Relaxed structures from a DFT study of Pb on Sn's site in Zn2SnO4 (P4122)

They can include metastable forms and reference structures, such as a clean host or a free molecule. Learned potentials proposed many of the starting structures, and made any amorphous part.

A periodic cell (O64PbSn15Zn32, charge -2), relaxed in DD-RSH-CAM:
112
Lattice="6.133 6.133 -8.6148 6.133 -6.133 -8.6148 -6.133 6.133 -8.6148" pbc="T T T"
Zn 4.751 6.137 -23.701
O 4.532 3.21 -21.646
O 4.55 6.046 -21.584
Zn 6.123 4.736 -21.528
O 7.714 3.194 -21.432
O 2.936 4.545 -19.483
O 6.207 1.582 -19.358
Sn 7.567 3.069 -19.383
O 6.227 4.567 -19.445
O 9.04 1.597 -19.282
O 2.945 7.717 -19.274
Zn 4.601 4.562 -18.276
O 1.33 3.052 -17.385
O 7.742 0.101 -17.285
O 7.753 2.947 -17.339
O 1.572 6.223 -17.279
O 1.584 9.017 -17.333
O 10.657 0.1 -17.167
Pb 3.066 1.234 -17.226
Zn 0.012 1.413 -17.244
Zn 6.12 1.413 -17.207
Sn 9.201 1.468 -17.224
O 4.56 6.224 -17.172
Sn 3.065 7.561 -17.228
O 4.802 3.051 -17.066
Zn 1.531 4.561 -16.175
Zn 1.486 10.663 -16.154
Zn 7.661 4.573 -16.136
O 9.358 1.596 -15.168
O 3.188 7.718 -15.18
O -0.073 1.582 -15.093
O 6.112 1.593 -15.068
Sn -1.434 3.066 -15.071
Sn 4.707 3.059 -15.065
Zn -1.406 6.127 -15.072
Zn 4.736 6.122 -15.071
O -0.105 7.715 -15.122
Sn -1.476 9.2 -15.068
O 9.32 -1.589 -14.97
Zn 4.802 0.02 -15.036
O 3.197 4.545 -14.968
O -0.095 4.566 -15.006
O 6.062 4.578 -14.975
O -0.116 10.67 -14.987
O 3.334 1.578 -14.87
Zn 1.596 1.553 -13.979
Zn 7.724 1.553 -13.977
Zn 1.541 7.678 -13.995
O 4.496 -2.949 -13.033
O -1.582 3.194 -13.021
O 4.577 3.252 -12.989
O -1.57 6.033 -12.982
O 4.533 6.06 -12.979
Sn 3.057 -1.454 -12.925
Sn 9.194 -1.451 -12.913
Zn 6.142 -1.405 -12.913
O 1.57 -0.1 -12.854
O 4.566 -0.125 -12.929
O 7.732 -0.073 -12.858
Sn -3.057 4.679 -12.911
Zn 0.011 4.737 -12.924
Sn 3.07 4.683 -12.921
Zn 6.124 4.729 -12.924
O 1.582 6.048 -12.868
O 7.688 -2.882 -12.849
O 1.6 3.21 -12.805
O 7.77 3.184 -12.803
Zn 4.6 1.561 -11.881
Zn -1.596 7.687 -11.857
Zn 4.541 7.686 -11.858
Zn -1.541 1.545 -11.843
O -3.334 7.711 -10.965
O 2.927 -1.597 -10.87
O 6.204 -1.555 -10.862
O -3.167 4.514 -10.864
O 2.946 4.545 -10.865
O 6.203 4.509 -10.877
O 6.154 -4.54 -10.769
Sn 7.56 -3.073 -10.772
Zn 1.405 -0.006 -10.765
Zn 7.53 -0.011 -10.766
Sn 1.477 3.066 -10.768
Sn 7.597 3.066 -10.762
O 0.116 4.536 -10.849
Zn 1.381 6.136 -10.751
O 0.105 1.582 -10.716
O 2.944 1.59 -10.662
O 6.23 1.577 -10.725
Zn 4.605 -1.559 -9.701
Zn -1.487 4.529 -9.682
Zn 4.625 4.616 -9.686
O -4.889 5.977 -8.767
O 1.582 0.092 -8.657
O 1.593 2.938 -8.716
O 4.55 0.093 -8.565
Zn 0 1.393 -8.604
Zn 6.133 1.393 -8.62
Sn 3.065 1.457 -8.613
O 4.513 -3.184 -8.499
O -1.585 2.883 -8.502
O 4.539 2.936 -8.505
O -1.245 5.977 -8.456
Zn 1.508 4.618 -7.536
O 3.189 1.59 -6.562
O -0.098 1.577 -6.498
Sn -1.464 3.068 -6.458
O 3.206 -1.597 -6.352
O -2.966 4.514 -6.358
O -0.07 4.509 -6.345
Zn 1.532 1.56 -5.343
O 1.567 -0.125 -4.293
Zn 1.331 0.02 -2.186

A periodic cell (O64PbSn15Zn32, charge +1, net moment 1 μB), relaxed in DD-RSH-CAM:
112
Lattice="6.133 6.133 -8.6148 6.133 -6.133 -8.6148 -6.133 6.133 -8.6148" pbc="T T T"
Zn 4.74 6.136 -23.681
O 4.536 3.207 -21.638
O 4.556 6.04 -21.595
Zn 6.132 4.73 -21.537
O 7.723 3.201 -21.44
O 2.924 4.548 -19.491
O 2.915 1.611 -19.362
Sn 7.582 3.062 -19.392
O 6.225 4.55 -19.439
O 6.222 1.577 -19.335
O 9.063 1.592 -19.276
O 2.973 7.699 -19.284
Zn 4.594 4.585 -18.316
O 1.603 9.055 -17.356
O 7.713 0.088 -17.275
O 1.529 2.949 -17.346
O 7.72 2.933 -17.34
O 1.575 6.221 -17.28
O 4.612 0.028 -17.16
O 10.659 0.105 -17.156
Pb 3.057 1.412 -17.224
Zn 6.14 1.406 -17.227
Sn 9.181 1.468 -17.223
O 4.556 6.216 -17.184
Sn 3.071 7.561 -17.22
O 4.583 2.951 -17.116
Zn 1.54 4.589 -16.144
Zn 1.53 10.683 -16.143
O 9.326 1.606 -15.172
O 3.2 7.717 -15.179
O -0.085 1.579 -15.132
O 3.219 1.588 -15.098
O 6.049 1.585 -15.115
Sn -1.448 3.063 -15.079
Sn 4.688 3.064 -15.078
O 6.044 4.564 -15.09
Zn -1.391 6.133 -15.085
Zn 4.718 6.14 -15.097
O -0.091 7.713 -15.128
Sn -1.459 9.193 -15.058
O 3.191 -1.595 -14.977
O 9.329 -1.596 -14.973
Zn 4.76 0 -15.048
O 3.208 4.534 -14.958
O -0.093 4.553 -15.017
O -0.099 10.679 -15.029
Zn 1.532 1.548 -13.971
Zn 7.68 1.543 -14.001
Zn 1.544 7.681 -13.995
Zn 6.182 4.766 -13.112
O 4.529 -2.932 -13.031
O 4.552 -0.089 -12.963
O -1.605 3.194 -13.026
O 4.607 3.247 -13.004
O -1.574 6.042 -12.973
O 4.596 6.028 -12.956
Sn 3.063 -1.45 -12.922
Zn 6.129 -1.392 -12.924
Sn 9.197 -1.445 -12.926
O 1.574 -0.095 -12.87
O 7.715 -0.076 -12.865
Sn -3.045 4.683 -12.936
Zn 0.016 4.741 -12.928
Sn 3.088 4.689 -12.906
O 1.599 6.043 -12.87
O 7.711 -2.914 -12.828
O 1.616 3.209 -12.815
O 7.674 3.251 -12.799
Zn -1.512 1.53 -11.861
Zn -1.525 7.693 -11.867
Zn 4.588 1.549 -11.848
Zn 4.575 7.689 -11.85
O 2.925 -1.594 -10.875
O -3.234 4.55 -10.879
O 2.917 4.543 -10.86
Sn 7.569 -3.039 -10.779
O 6.205 -1.567 -10.827
Zn 1.401 -0.009 -10.772
Zn 7.523 -0.016 -10.762
Sn 7.667 3.005 -10.778
Sn 1.449 3.06 -10.772
O 0.089 4.546 -10.831
Zn 1.385 6.138 -10.766
O 6.227 -4.552 -10.744
O 0.1 1.573 -10.721
O 2.942 1.604 -10.663
O 6.241 1.607 -10.729
O 6.158 4.541 -10.649
Zn 4.572 -1.545 -9.695
Zn -1.525 4.549 -9.693
Zn 4.371 4.587 -9.537
O -4.648 6.133 -8.759
O 1.579 0.094 -8.674
O 1.598 2.935 -8.722
Zn 6.099 -4.73 -8.645
O 4.558 0.095 -8.57
Zn 0 1.393 -8.617
Sn 3.063 1.444 -8.612
Zn 6.133 1.4 -8.615
O 4.532 -3.201 -8.512
O -1.599 2.914 -8.512
O 4.527 2.925 -8.491
Zn 1.565 -1.547 -7.576
Zn 1.532 4.586 -7.528
O 3.197 1.585 -6.562
O -0.1 1.576 -6.512
Sn -1.456 3.067 -6.461
O 3.198 -1.595 -6.359
O -0.094 4.547 -6.401
Zn 1.541 1.58 -5.402
O 1.576 -0.098 -4.276
Zn 1.482 0.101 -2.249

A periodic cell (O64PbSn15Zn32, charge +1, net moment 1 μB), relaxed in HSE06:
112
Lattice="6.133 6.133 -8.6148 6.133 -6.133 -8.6148 -6.133 6.133 -8.6148" pbc="T T T"
Zn 4.75 6.134 -23.684
O 4.54 3.206 -21.629
O 4.559 6.057 -21.594
Zn 6.129 4.741 -21.534
O 7.713 3.2 -21.448
O 2.923 4.546 -19.478
O 2.897 1.578 -19.374
Sn 7.571 3.062 -19.389
O 6.205 4.556 -19.439
O 6.199 1.569 -19.332
O 9.059 1.586 -19.286
O 2.962 7.703 -19.29
Zn 4.585 4.582 -18.317
O 7.703 0.072 -17.276
O 1.521 2.947 -17.336
O 7.712 2.933 -17.326
O 1.568 6.207 -17.287
O 1.591 9.054 -17.341
O 4.614 0.013 -17.157
O 10.673 0.085 -17.163
Pb 3.055 1.404 -17.228
Zn 6.141 1.395 -17.225
Sn 9.182 1.453 -17.223
O 4.563 6.199 -17.184
Sn 3.074 7.555 -17.222
O 4.59 2.953 -17.124
Zn 1.548 4.589 -16.148
Zn 1.534 10.663 -16.134
O 9.328 1.596 -15.162
O 3.201 7.71 -15.168
O -0.064 1.569 -15.138
O 3.219 1.582 -15.092
O 6.063 1.58 -15.116
Sn -1.438 3.061 -15.082
Sn 4.698 3.072 -15.07
O 6.064 4.572 -15.06
Zn -1.382 6.133 -15.086
Zn 4.723 6.139 -15.094
O -0.075 7.708 -15.126
Sn -1.453 9.194 -15.065
O 3.19 -1.584 -14.989
O 9.329 -1.588 -14.98
Zn 4.773 -0.001 -15.045
O 3.207 4.542 -14.974
O -0.073 4.559 -15.018
O -0.083 10.687 -15.023
Zn 1.534 1.555 -13.968
Zn 7.689 1.551 -13.997
Zn 1.551 7.687 -13.996
Zn 6.17 4.759 -13.058
O 4.535 -2.933 -13.021
O 4.558 -0.076 -12.964
O -1.595 3.194 -13.019
O 4.604 3.234 -12.987
O 4.598 6.045 -12.956
O -1.565 6.057 -12.976
Sn 3.06 -1.443 -12.923
Zn 6.128 -1.385 -12.925
Sn 9.194 -1.437 -12.924
O 1.565 -0.078 -12.867
O 7.703 -0.061 -12.864
Sn -3.047 4.691 -12.933
Sn 3.087 4.696 -12.91
Zn 0.017 4.753 -12.93
O 1.591 6.06 -12.867
O 7.702 -2.918 -12.838
O 1.606 3.209 -12.823
O 7.678 3.242 -12.814
Zn -1.528 1.541 -11.856
Zn -1.535 7.694 -11.869
Zn 4.579 1.548 -11.844
Zn 4.563 7.694 -11.85
O 2.922 -1.588 -10.865
O -3.221 4.563 -10.864
O 2.932 4.55 -10.853
Sn 7.555 -3.043 -10.781
O 6.188 -1.558 -10.826
Zn 1.387 -0.008 -10.768
Zn 7.509 -0.004 -10.767
Sn 7.645 3.029 -10.775
Sn 1.446 3.06 -10.767
O 0.078 4.554 -10.833
Zn 1.38 6.137 -10.763
O 6.205 -4.56 -10.739
O 0.081 1.569 -10.719
O 2.941 1.592 -10.674
O 6.217 1.613 -10.724
O 6.192 4.598 -10.731
Zn 4.563 -1.549 -9.694
Zn -1.53 4.544 -9.699
Zn 4.465 4.587 -9.601
O -4.671 6.102 -8.759
O 1.574 0.077 -8.671
O 1.589 2.934 -8.708
Zn 6.093 -4.737 -8.646
O 4.563 0.079 -8.569
Zn 0.001 1.383 -8.614
Sn 3.065 1.441 -8.614
Zn 6.131 1.39 -8.612
O 4.537 -3.199 -8.524
O -1.59 2.919 -8.525
O 4.546 2.932 -8.514
Zn 1.571 -1.551 -7.565
Zn 1.546 4.58 -7.532
O 3.197 1.581 -6.553
O -0.085 1.569 -6.511
Sn -1.45 3.067 -6.461
O 3.203 -1.587 -6.369
O -0.075 4.552 -6.403
Zn 1.546 1.579 -5.399
O 1.566 -0.082 -4.267
Zn 1.45 0.075 -2.235
